Relaxed structures: Cmcm Hf3AlN(001) on P-3m1 CaMg2Sb2(0001)

8 cells of Hf3AlN(001) on 8 of CaMg2Sb2(0001), with [110] along [5-4-10]; the film is strained by +4.9% and −4.3% in the plane and +0.4% along its normal. The learned potential PET-MAD placed the film on the substrate, for up to three pairs of terminations. DFT then relaxed up to 6 Å on each side of the interface, with the rest of the substrate held and the rest of the film rigid, and the same atoms of each slab alone.

The interface (24 Al, 24 Ca, 72 Hf, 48 Mg, 24 N and 48 Sb atoms), relaxed in r2SCAN+rVV10:
240
Lattice="-2.3259 12.0857 0 -11.6295 -4.0286 0 0 0 48" pbc="T T F"
Mg -9.306 -2.681 7.071
Mg -11.632 1.347 7.071
Mg -6.981 1.347 7.071
Mg -2.329 1.347 7.071
Mg -9.306 5.376 7.071
Mg -4.655 5.376 7.071
Mg -6.981 9.405 7.071
Mg -2.329 9.405 7.071
Sb -11.631 -1.34 7.666
Sb -6.979 -1.34 7.666
Sb -9.305 2.689 7.666
Sb -4.653 2.689 7.666
Sb -11.631 6.717 7.666
Sb -6.979 6.717 7.666
Sb -2.327 6.717 7.666
Sb -4.653 10.746 7.666
Ca -11.626 -4.027 9.622
Ca -9.3 0.002 9.622
Ca -4.648 0.002 9.622
Ca -11.626 4.031 9.622
Ca -6.974 4.031 9.622
Ca -2.322 4.031 9.622
Ca -9.3 8.059 9.622
Ca -4.648 8.059 9.622
Sb -9.304 -2.686 11.449
Sb -11.63 1.343 11.449
Sb -6.978 1.343 11.449
Sb -2.326 1.343 11.449
Sb -9.304 5.371 11.449
Sb -4.652 5.371 11.449
Sb -6.978 9.4 11.449
Sb -2.326 9.4 11.449
Mg -11.63 -1.343 12.376
Mg -6.978 -1.343 12.376
Mg -9.304 2.686 12.376
Mg -4.652 2.686 12.376
Mg -11.63 6.714 12.376
Mg -6.978 6.714 12.376
Mg -2.326 6.714 12.376
Mg -4.652 10.743 12.376
Mg -9.304 -2.686 14.354
Mg -11.63 1.343 14.354
Mg -6.978 1.343 14.354
Mg -2.326 1.343 14.354
Mg -9.304 5.371 14.354
Mg -4.652 5.371 14.354
Mg -6.978 9.4 14.354
Mg -2.326 9.4 14.354
Sb -11.63 -1.343 15.282
Sb -6.978 -1.343 15.282
Sb -9.304 2.686 15.282
Sb -4.652 2.686 15.282
Sb -11.63 6.714 15.282
Sb -6.978 6.714 15.282
Sb -2.326 6.714 15.282
Sb -4.652 10.743 15.282
Ca -9.304 0 17.134
Ca -4.652 0 17.134
Ca 0 0 17.134
Ca -11.63 4.029 17.134
Ca -6.978 4.029 17.134
Ca -2.326 4.029 17.134
Ca -9.304 8.057 17.134
Ca -4.652 8.057 17.134
Sb -9.304 -2.686 18.987
Sb -11.63 1.343 18.987
Sb -6.978 1.343 18.987
Sb -2.326 1.343 18.987
Sb -9.304 5.371 18.987
Sb -4.652 5.371 18.987
Sb -6.978 9.4 18.987
Sb -2.326 9.4 18.987
Mg -11.63 -1.343 19.914
Mg -6.978 -1.343 19.914
Mg -9.304 2.686 19.914
Mg -4.652 2.686 19.914
Mg -11.63 6.714 19.914
Mg -6.978 6.714 19.914
Mg -2.326 6.714 19.914
Mg -4.652 10.743 19.914
Mg -9.304 -2.686 21.892
Mg -11.63 1.343 21.892
Mg -6.978 1.343 21.892
Mg -2.326 1.343 21.892
Mg -9.304 5.371 21.892
Mg -4.652 5.371 21.892
Mg -6.978 9.4 21.892
Mg -2.326 9.4 21.892
Sb -11.627 -1.376 22.8
Sb -6.982 -1.337 22.803
Sb -4.674 2.738 22.781
Sb -7.002 6.676 22.835
Sb -2.302 6.731 22.826
Sb -4.624 10.746 22.802
Sb -9.295 2.698 22.889
Sb -11.639 6.697 22.855
Ca -9.319 -0.138 24.526
Ca -4.566 0.223 24.532
Ca -2.309 4.036 24.515
Ca -4.652 7.986 24.602
Ca -9.424 7.921 24.739
Ca -13.903 7.999 24.741
Ca -11.636 4.112 24.818
Ca -6.986 3.99 24.87
Sb -7.171 9.574 25.809
Sb -11.379 1.387 26.328
Sb -2.159 1.394 26.365
Sb -4.841 5.328 26.666
Sb -2.588 9.328 26.726
Sb -9.036 -2.727 26.901
Sb -5.898 1.594 27.148
Mg -2.363 6.514 27.242
Mg -5.2 10.757 27.19
Mg -11.417 -1.33 27.398
Mg -6.609 -1.113 27.44
Sb -9.278 5.62 27.377
Mg -6.708 7.548 27.416
Mg -8.704 1.561 27.55
Mg -11.978 6.664 27.711
Mg -2.496 3.699 27.819
Hf -3.185 0.934 29.301
Hf -11.315 1.445 29.309
Hf -5.284 3.513 29.338
Hf -9.361 8.41 29.298
Hf -9.113 -1.071 29.442
Hf -13.136 4.057 29.491
Hf -7.321 5.807 29.54
Hf -3.465 10.535 29.471
N -6.85 -1.518 29.559
N -9.051 1.08 29.602
N -7.149 7.989 29.556
N -3.166 3.089 29.723
N -12.893 6.18 29.714
N -1.058 0.544 29.811
N -11.057 3.543 29.785
N -5.142 5.551 29.91
Hf -6.749 0.668 29.983
Hf -6.957 10.164 29.963
Hf -4.973 7.656 30.127
Hf -8.902 3.194 30.188
Hf -10.755 5.7 30.221
Hf -12.827 8.284 30.225
Hf -0.931 2.666 30.25
Hf -2.963 5.235 30.256
Al -4.507 0.191 31.846
Hf -7.213 -1.669 31.899
Hf -9.286 0.839 31.927
Al -6.554 2.755 31.872
Al -10.522 7.86 31.936
Hf -7.556 7.874 31.926
Al -4.766 9.787 31.919
Al -10.246 -1.712 31.99
Hf -1.511 0.283 32.001
Al -12.279 0.759 31.973
Hf -3.568 2.773 31.974
Hf -11.427 3.332 32.001
Al -8.532 5.294 31.991
Hf -5.585 5.335 32.041
Hf -13.363 5.899 31.992
Al -2.747 7.383 31.983
Hf -6.671 0.692 33.796
Hf -0.874 2.699 33.799
Hf -8.718 3.211 33.813
Hf -2.898 5.222 33.788
Hf -10.743 5.738 33.792
Hf -4.944 7.746 33.819
Hf -12.781 8.258 33.802
Hf -6.965 10.256 33.81
N -6.855 -1.44 34.17
N -1.04 0.574 34.17
N -8.89 1.078 34.17
N -3.075 3.092 34.17
N -10.925 3.596 34.17
N -5.111 5.61 34.17
N -12.961 6.114 34.17
N -7.146 8.128 34.17
Hf -9.079 -1.045 34.526
Hf -3.264 0.969 34.526
Hf -11.114 1.473 34.526
Hf -5.299 3.487 34.526
Hf -13.149 3.991 34.526
Hf -7.334 6.005 34.526
Hf -9.369 8.523 34.526
Hf -3.555 10.537 34.526
Al -9.268 -3.156 36.372
Hf -6.477 -1.204 36.385
Al -3.453 -1.142 36.372
Al -11.303 -0.638 36.372
Hf -0.663 0.81 36.385
Hf -8.513 1.314 36.385
Al -5.488 1.376 36.372
Hf -2.698 3.328 36.385
Hf -10.548 3.831 36.385
Al -7.524 3.894 36.372
Hf -4.733 5.846 36.385
Al -1.709 5.908 36.372
Hf -12.583 6.349 36.385
Al -9.559 6.412 36.372
Hf -6.768 8.364 36.385
Al -3.744 8.426 36.372
Hf -9.089 -1.057 38.24
Hf -3.275 0.957 38.24
Hf -11.125 1.461 38.24
Hf -5.31 3.475 38.24
Hf -13.16 3.978 38.24
Hf -7.345 5.993 38.24
Hf -9.38 8.511 38.24
Hf -3.565 10.525 38.24
N -6.874 -1.448 38.563
N -1.06 0.566 38.563
N -8.909 1.07 38.563
N -3.095 3.084 38.563
N -10.945 3.587 38.563
N -5.13 5.602 38.563
N -12.98 6.105 38.563
N -7.165 8.12 38.563
Hf -6.666 0.69 38.946
Hf -0.852 2.704 38.946
Hf -8.702 3.207 38.946
Hf -2.887 5.222 38.946
Hf -10.737 5.725 38.946
Hf -4.922 7.739 38.946
Hf -12.772 8.243 38.946
Hf -6.957 10.257 38.946
Hf -7.298 -1.672 40.699
Hf -1.484 0.342 40.699
Hf -9.334 0.846 40.699
Hf -3.519 2.86 40.699
Hf -11.369 3.364 40.699
Hf -5.554 5.378 40.699
Hf -13.404 5.881 40.699
Hf -7.589 7.896 40.699
Al -10.313 -1.817 40.923
Al -4.498 0.198 40.923
Al -12.348 0.701 40.923
Al -6.533 2.715 40.923
Al -8.568 5.233 40.923
Al -2.754 7.248 40.923
Al -10.604 7.751 40.923
Al -4.789 9.765 40.923

The strained slab of Cmcm Hf3AlN(001) alone (24 Al, 72 Hf and 24 N atoms), relaxed in r2SCAN+rVV10:
120
Lattice="-2.3259 12.0857 0 -11.6295 -4.0286 0 0 0 25.6" pbc="T T F"
Hf -9.072 -1.086 7.095
Hf -3.257 0.928 7.095
Hf -11.107 1.432 7.095
Hf -5.292 3.446 7.095
Hf -13.142 3.95 7.095
Hf -7.327 5.964 7.095
Hf -9.362 8.482 7.095
Hf -3.548 10.496 7.095
N -6.881 -1.468 7.231
N -1.066 0.546 7.231
N -8.916 1.049 7.231
N -3.101 3.064 7.231
N -10.951 3.567 7.231
N -5.136 5.581 7.231
N -12.986 6.085 7.231
N -7.172 8.099 7.231
Hf -6.731 0.674 7.676
Hf -0.916 2.688 7.677
Hf -8.766 3.192 7.677
Hf -2.951 5.206 7.676
Hf -10.801 5.71 7.677
Hf -4.986 7.724 7.677
Hf -12.836 8.227 7.676
Hf -7.021 10.242 7.676
Al -10.303 -1.748 9.537
Al -4.489 0.266 9.537
Al -12.339 0.77 9.537
Al -6.524 2.784 9.537
Al -8.559 5.302 9.537
Al -2.744 7.316 9.537
Al -10.595 7.82 9.537
Al -4.78 9.834 9.537
Hf -7.268 -1.674 9.558
Hf -1.454 0.34 9.558
Hf -9.304 0.844 9.558
Hf -3.489 2.858 9.558
Hf -11.338 3.361 9.558
Hf -5.524 5.376 9.558
Hf -13.374 5.879 9.558
Hf -7.559 7.894 9.558
Hf -6.675 0.707 11.427
Hf -0.86 2.721 11.427
Hf -8.71 3.225 11.427
Hf -2.895 5.239 11.427
Hf -10.745 5.743 11.427
Hf -4.93 7.757 11.427
Hf -12.78 8.261 11.427
Hf -6.965 10.275 11.427
N -6.849 -1.428 11.767
N -1.034 0.586 11.767
N -8.884 1.09 11.767
N -3.069 3.104 11.767
N -10.919 3.608 11.767
N -5.104 5.622 11.767
N -12.954 6.125 11.767
N -7.14 8.14 11.767
Hf -9.072 -1.033 12.123
Hf -3.258 0.981 12.123
Hf -11.107 1.485 12.123
Hf -5.293 3.499 12.123
Hf -13.143 4.003 12.123
Hf -7.328 6.017 12.123
Hf -9.363 8.535 12.123
Hf -3.548 10.549 12.123
Al -9.262 -3.144 13.969
Hf -6.471 -1.192 13.982
Al -3.447 -1.13 13.969
Al -11.297 -0.626 13.969
Hf -0.656 0.822 13.982
Hf -8.506 1.326 13.982
Al -5.482 1.388 13.969
Hf -2.692 3.34 13.982
Hf -10.541 3.843 13.982
Al -7.517 3.906 13.969
Hf -4.727 5.858 13.982
Al -1.703 5.92 13.969
Hf -12.577 6.361 13.982
Al -9.553 6.424 13.969
Hf -6.762 8.376 13.982
Al -3.738 8.438 13.969
Hf -9.083 -1.045 15.837
Hf -3.268 0.969 15.837
Hf -11.118 1.472 15.837
Hf -5.304 3.487 15.837
Hf -13.154 3.99 15.837
Hf -7.339 6.005 15.837
Hf -9.374 8.523 15.837
Hf -3.559 10.537 15.837
N -6.868 -1.436 16.16
N -1.053 0.578 16.16
N -8.903 1.082 16.16
N -3.088 3.096 16.16
N -10.938 3.599 16.16
N -5.124 5.614 16.16
N -12.974 6.117 16.16
N -7.159 8.132 16.16
Hf -6.66 0.702 16.543
Hf -0.846 2.716 16.543
Hf -8.695 3.219 16.543
Hf -2.881 5.234 16.543
Hf -10.731 5.737 16.543
Hf -4.916 7.752 16.543
Hf -12.766 8.255 16.543
Hf -6.951 10.269 16.543
Hf -7.292 -1.66 18.296
Hf -1.477 0.354 18.296
Hf -9.327 0.858 18.296
Hf -3.513 2.872 18.296
Hf -11.363 3.376 18.296
Hf -5.548 5.39 18.296
Hf -13.398 5.894 18.296
Hf -7.583 7.908 18.296
Al -10.307 -1.805 18.521
Al -4.492 0.21 18.521
Al -12.342 0.713 18.521
Al -6.527 2.727 18.521
Al -8.562 5.245 18.521
Al -2.747 7.26 18.521
Al -10.597 7.763 18.521
Al -4.783 9.777 18.521

The interface (24 Al, 24 Ca, 72 Hf, 48 Mg, 24 N and 48 Sb atoms), relaxed in r2SCAN+rVV10:
240
Lattice="-2.3259 12.0857 0 -11.6295 -4.0286 0 0 0 48" pbc="T T F"
Mg -9.306 -2.681 7.166
Mg -11.632 1.347 7.166
Mg -6.981 1.347 7.166
Mg -2.329 1.347 7.166
Mg -9.306 5.376 7.166
Mg -4.655 5.376 7.166
Mg -6.981 9.405 7.166
Mg -2.329 9.405 7.166
Sb -11.631 -1.34 7.76
Sb -6.979 -1.34 7.76
Sb -9.305 2.689 7.76
Sb -4.653 2.689 7.76
Sb -11.631 6.717 7.76
Sb -6.979 6.717 7.76
Sb -2.327 6.717 7.76
Sb -4.653 10.746 7.76
Ca -11.626 -4.027 9.717
Ca -9.3 0.002 9.717
Ca -4.648 0.002 9.717
Ca -11.626 4.031 9.717
Ca -6.974 4.031 9.717
Ca -2.322 4.031 9.717
Ca -9.3 8.059 9.717
Ca -4.648 8.059 9.717
Sb -9.304 -2.686 11.544
Sb -11.63 1.343 11.544
Sb -6.978 1.343 11.544
Sb -2.326 1.343 11.544
Sb -9.304 5.371 11.544
Sb -4.652 5.371 11.544
Sb -6.978 9.4 11.544
Sb -2.326 9.4 11.544
Mg -11.63 -1.343 12.471
Mg -6.978 -1.343 12.471
Mg -9.304 2.686 12.471
Mg -4.652 2.686 12.471
Mg -11.63 6.714 12.471
Mg -6.978 6.714 12.471
Mg -2.326 6.714 12.471
Mg -4.652 10.743 12.471
Mg -9.304 -2.686 14.449
Mg -11.63 1.343 14.449
Mg -6.978 1.343 14.449
Mg -2.326 1.343 14.449
Mg -9.304 5.371 14.449
Mg -4.652 5.371 14.449
Mg -6.978 9.4 14.449
Mg -2.326 9.4 14.449
Sb -11.63 -1.343 15.377
Sb -6.978 -1.343 15.377
Sb -9.304 2.686 15.377
Sb -4.652 2.686 15.377
Sb -11.63 6.714 15.377
Sb -6.978 6.714 15.377
Sb -2.326 6.714 15.377
Sb -4.652 10.743 15.377
Ca -9.304 0 17.229
Ca -4.652 0 17.229
Ca 0 0 17.229
Ca -11.63 4.029 17.229
Ca -6.978 4.029 17.229
Ca -2.326 4.029 17.229
Ca -9.304 8.057 17.229
Ca -4.652 8.057 17.229
Sb -9.304 -2.686 19.082
Sb -11.63 1.343 19.082
Sb -6.978 1.343 19.082
Sb -2.326 1.343 19.082
Sb -9.304 5.371 19.082
Sb -4.652 5.371 19.082
Sb -6.978 9.4 19.082
Sb -2.326 9.4 19.082
Mg -11.63 -1.343 20.009
Mg -6.978 -1.343 20.009
Mg -9.304 2.686 20.009
Mg -4.652 2.686 20.009
Mg -11.63 6.714 20.009
Mg -6.978 6.714 20.009
Mg -2.326 6.714 20.009
Mg -4.652 10.743 20.009
Mg -9.304 -2.686 21.987
Mg -11.63 1.343 21.987
Mg -6.978 1.343 21.987
Mg -2.326 1.343 21.987
Mg -9.304 5.371 21.987
Mg -4.652 5.371 21.987
Mg -6.978 9.4 21.987
Mg -2.326 9.4 21.987
Sb -11.639 -1.387 22.857
Sb -6.941 -1.336 22.936
Sb -9.274 2.681 22.905
Sb -4.688 2.652 22.889
Sb -2.34 6.731 22.88
Sb -11.609 6.758 22.937
Sb -6.978 6.722 22.962
Sb -4.66 10.774 22.959
Ca -2.415 3.934 24.53
Ca -9.328 -0.094 24.557
Ca -11.54 4.124 24.651
Ca -6.969 4.031 24.763
Ca -4.649 8.14 24.769
Ca -11.649 -3.923 24.873
Ca -9.209 8.144 24.875
Ca -4.655 0.07 24.976
Sb -11.748 1.275 25.941
Sb -4.534 5.112 26.541
Sb -2.187 9.432 26.489
Sb -9.175 -2.514 26.605
Sb -9.259 5.228 26.931
Sb -6.873 9.545 26.926
Sb -2.494 1.437 26.98
Sb -6.55 1.824 27.024
Mg -9.422 2.413 27.037
Mg -2.236 6.779 27.035
Mg -6.712 6.729 27.192
Mg -11.696 6.858 27.556
Mg -4.198 10.75 27.819
Mg -10.996 -0.453 27.97
Mg -8.005 -0.41 27.961
Mg -2.261 4.146 28.035
Al -4.22 6.144 29.312
Hf -4.563 2.887 29.354
Al -3.466 0.14 29.512
Hf -7.702 3.527 29.48
Hf -10.732 4.147 29.547
Hf -8.757 9.406 29.517
Hf -9.627 -2.56 29.599
Al -6.093 0.602 29.587
Al -9.565 1.404 29.593
Hf -1.238 1.809 29.617
Al -12.451 1.923 29.551
Al -13.685 7.488 29.55
Hf -2.405 8.46 29.561
Hf -5.755 8.758 29.6
Al -7.553 6.623 29.708
Al -10.269 7.135 29.833
Hf -7.984 -0.533 31.319
Hf -11.158 -0.138 31.267
Hf -2.675 4.444 31.255
Hf -3.947 10.576 31.283
Hf -5.89 4.975 31.393
Hf -4.79 -1.101 31.507
Hf -12.283 6.006 31.462
N -4.455 3.233 31.623
Hf -9.059 5.419 31.629
N -9.691 -1.808 31.726
N -1.277 2.696 31.676
N -7.637 3.717 31.738
N -10.861 4.253 31.779
N -2.446 8.799 31.759
N -5.643 9.276 31.766
N -8.867 9.807 31.752
Hf -3.058 1.528 32.026
Hf -6.227 2.035 32.009
Hf -4.201 7.579 32.045
Hf -11.433 -3.051 32.141
Hf -9.417 2.502 32.09
Hf -12.629 3.071 32.1
Hf -7.435 8.082 32.124
Hf -10.582 8.616 32.208
Al -1.586 -0.202 33.937
Al -7.927 0.813 33.919
Al -11.163 1.293 33.922
Hf -1.276 3.172 33.922
Hf -4.452 3.669 33.927
Al -2.708 5.81 33.916
Al -5.907 6.326 33.941
Hf -2.447 9.265 33.948
Hf -6.504 -1.813 33.985
Hf -9.708 -1.298 33.954
Al -4.765 0.343 33.951
Hf -7.621 4.156 33.975
Hf -10.863 4.684 33.992
Al -9.141 6.854 34.014
Al -12.305 7.332 33.993
Hf -5.634 9.741 33.965
Hf -11.458 -3.04 35.825
Hf -3.026 1.492 35.825
Hf -6.224 1.996 35.825
Hf -9.422 2.5 35.825
Hf -12.62 3.003 35.825
Hf -4.189 7.535 35.825
Hf -7.387 8.039 35.825
Hf -10.585 8.543 35.825
N -9.711 -1.815 36.176
N -1.28 2.717 36.176
N -4.478 3.22 36.176
N -7.676 3.724 36.176
N -10.874 4.227 36.176
N -2.443 8.76 36.176
N -5.641 9.263 36.176
N -8.839 9.767 36.176
Hf -4.756 -1.092 36.505
Hf -7.955 -0.589 36.505
Hf -11.153 -0.085 36.505
Hf -2.721 4.447 36.505
Hf -5.919 4.951 36.505
Hf -9.117 5.454 36.505
Hf -12.316 5.958 36.505
Hf -3.884 10.49 36.505
Hf -9.726 -2.24 38.391
Al -3.033 0.085 38.402
Al -6.231 0.589 38.402
Al -9.429 1.092 38.402
Al -12.627 1.596 38.402
Hf -1.295 2.292 38.391
Hf -4.493 2.795 38.391
Hf -7.691 3.299 38.391
Hf -10.889 3.803 38.391
Al -4.196 6.128 38.402
Al -7.394 6.631 38.402
Al -10.592 7.135 38.402
Al -13.79 7.639 38.402
Hf -2.458 8.335 38.391
Hf -5.656 8.838 38.391
Hf -8.854 9.342 38.391
Hf -4.78 -1.129 40.298
Hf -7.978 -0.625 40.298
Hf -11.177 -0.122 40.298
Hf -2.745 4.41 40.298
Hf -5.943 4.914 40.298
Hf -9.141 5.417 40.298
Hf -12.339 5.921 40.298
Hf -3.908 10.453 40.298
N -9.724 -1.875 40.741
N -1.293 2.657 40.741
N -4.491 3.161 40.741
N -7.689 3.664 40.741
N -10.887 4.168 40.741
N -2.456 8.7 40.741
N -5.654 9.204 40.741
N -8.852 9.707 40.741
Hf -11.484 -3.067 40.864
Hf -3.053 1.465 40.864
Hf -6.251 1.969 40.864
Hf -9.449 2.472 40.864
Hf -12.647 2.976 40.864
Hf -4.216 7.508 40.864
Hf -7.414 8.012 40.864
Hf -10.612 8.515 40.864

The strained slab of Cmcm Hf3AlN(001) alone (24 Al, 72 Hf and 24 N atoms), relaxed in r2SCAN+rVV10:
120
Lattice="-2.3259 12.0857 0 -11.6295 -4.0286 0 0 0 25.6" pbc="T T F"
Al -3.066 0.165 7.09
Al -6.266 0.669 7.09
Al -9.464 1.173 7.09
Al -12.661 1.676 7.09
Al -4.231 6.208 7.09
Al -7.428 6.712 7.09
Al -10.626 7.215 7.09
Al -13.825 7.719 7.09
Hf -9.687 -2.218 7.304
Hf -1.256 2.316 7.304
Hf -4.454 2.818 7.305
Hf -7.652 3.322 7.304
Hf -10.851 3.826 7.304
Hf -2.419 8.357 7.304
Hf -5.617 8.862 7.304
Hf -8.815 9.365 7.304
Hf -4.75 -1.019 9.044
Hf -7.948 -0.515 9.044
Hf -11.146 -0.012 9.044
Hf -2.715 4.521 9.044
Hf -5.913 5.024 9.044
Hf -9.111 5.527 9.044
Hf -12.309 6.031 9.044
Hf -3.878 10.563 9.044
N -9.697 -1.768 9.427
N -1.265 2.764 9.427
N -4.463 3.267 9.427
N -7.662 3.771 9.427
N -10.86 4.275 9.427
N -2.428 8.807 9.427
N -5.626 9.31 9.427
N -8.824 9.814 9.427
Hf -11.455 -2.99 9.773
Hf -3.024 1.543 9.773
Hf -6.222 2.046 9.773
Hf -9.42 2.55 9.773
Hf -12.618 3.053 9.773
Hf -4.187 7.585 9.773
Hf -7.385 8.089 9.773
Hf -10.583 8.593 9.773
Hf -6.492 -1.801 11.62
Hf -9.69 -1.298 11.62
Al -1.546 -0.178 11.622
Al -4.744 0.326 11.622
Al -7.942 0.829 11.622
Al -11.14 1.333 11.622
Hf -1.259 3.234 11.619
Hf -4.457 3.738 11.619
Hf -7.655 4.241 11.619
Hf -10.853 4.745 11.619
Al -2.709 5.865 11.622
Al -5.907 6.369 11.622
Al -9.105 6.872 11.622
Al -12.303 7.376 11.622
Hf -2.422 9.277 11.62
Hf -5.62 9.781 11.619
Hf -11.446 -2.994 13.487
Hf -3.014 1.538 13.487
Hf -6.212 2.042 13.487
Hf -9.411 2.545 13.487
Hf -12.609 3.049 13.487
Hf -4.177 7.581 13.487
Hf -7.375 8.084 13.487
Hf -10.573 8.588 13.487
N -9.699 -1.77 13.838
N -1.268 2.762 13.838
N -4.466 3.266 13.838
N -7.664 3.769 13.838
N -10.862 4.273 13.838
N -2.431 8.805 13.838
N -5.629 9.308 13.838
N -8.827 9.812 13.838
Hf -4.744 -1.047 14.166
Hf -7.943 -0.543 14.166
Hf -11.141 -0.04 14.166
Hf -2.709 4.492 14.166
Hf -5.907 4.996 14.166
Hf -9.105 5.499 14.166
Hf -12.304 6.003 14.166
Hf -3.872 10.535 14.166
Hf -9.714 -2.195 16.053
Al -3.021 0.13 16.064
Al -6.219 0.634 16.064
Al -9.417 1.138 16.064
Al -12.616 1.641 16.064
Hf -1.283 2.337 16.053
Hf -4.481 2.841 16.053
Hf -7.679 3.344 16.053
Hf -10.877 3.848 16.053
Al -4.184 6.173 16.064
Al -7.382 6.677 16.064
Al -10.58 7.181 16.064
Al -13.778 7.684 16.064
Hf -2.446 8.38 16.053
Hf -5.644 8.884 16.053
Hf -8.842 9.387 16.053
Hf -4.768 -1.084 17.96
Hf -7.966 -0.58 17.96
Hf -11.165 -0.077 17.96
Hf -2.733 4.456 17.96
Hf -5.931 4.959 17.96
Hf -9.13 5.463 17.96
Hf -12.328 5.966 17.96
Hf -3.896 10.498 17.96
N -9.712 -1.83 18.402
N -1.281 2.703 18.402
N -4.479 3.206 18.402
N -7.677 3.71 18.402
N -10.875 4.213 18.402
N -2.444 8.745 18.402
N -5.642 9.249 18.402
N -8.84 9.753 18.402
Hf -11.472 -3.021 18.526
Hf -3.041 1.511 18.526
Hf -6.239 2.014 18.526
Hf -9.437 2.518 18.526
Hf -12.635 3.021 18.526
Hf -4.204 7.553 18.526
Hf -7.402 8.057 18.526
Hf -10.6 8.561 18.526
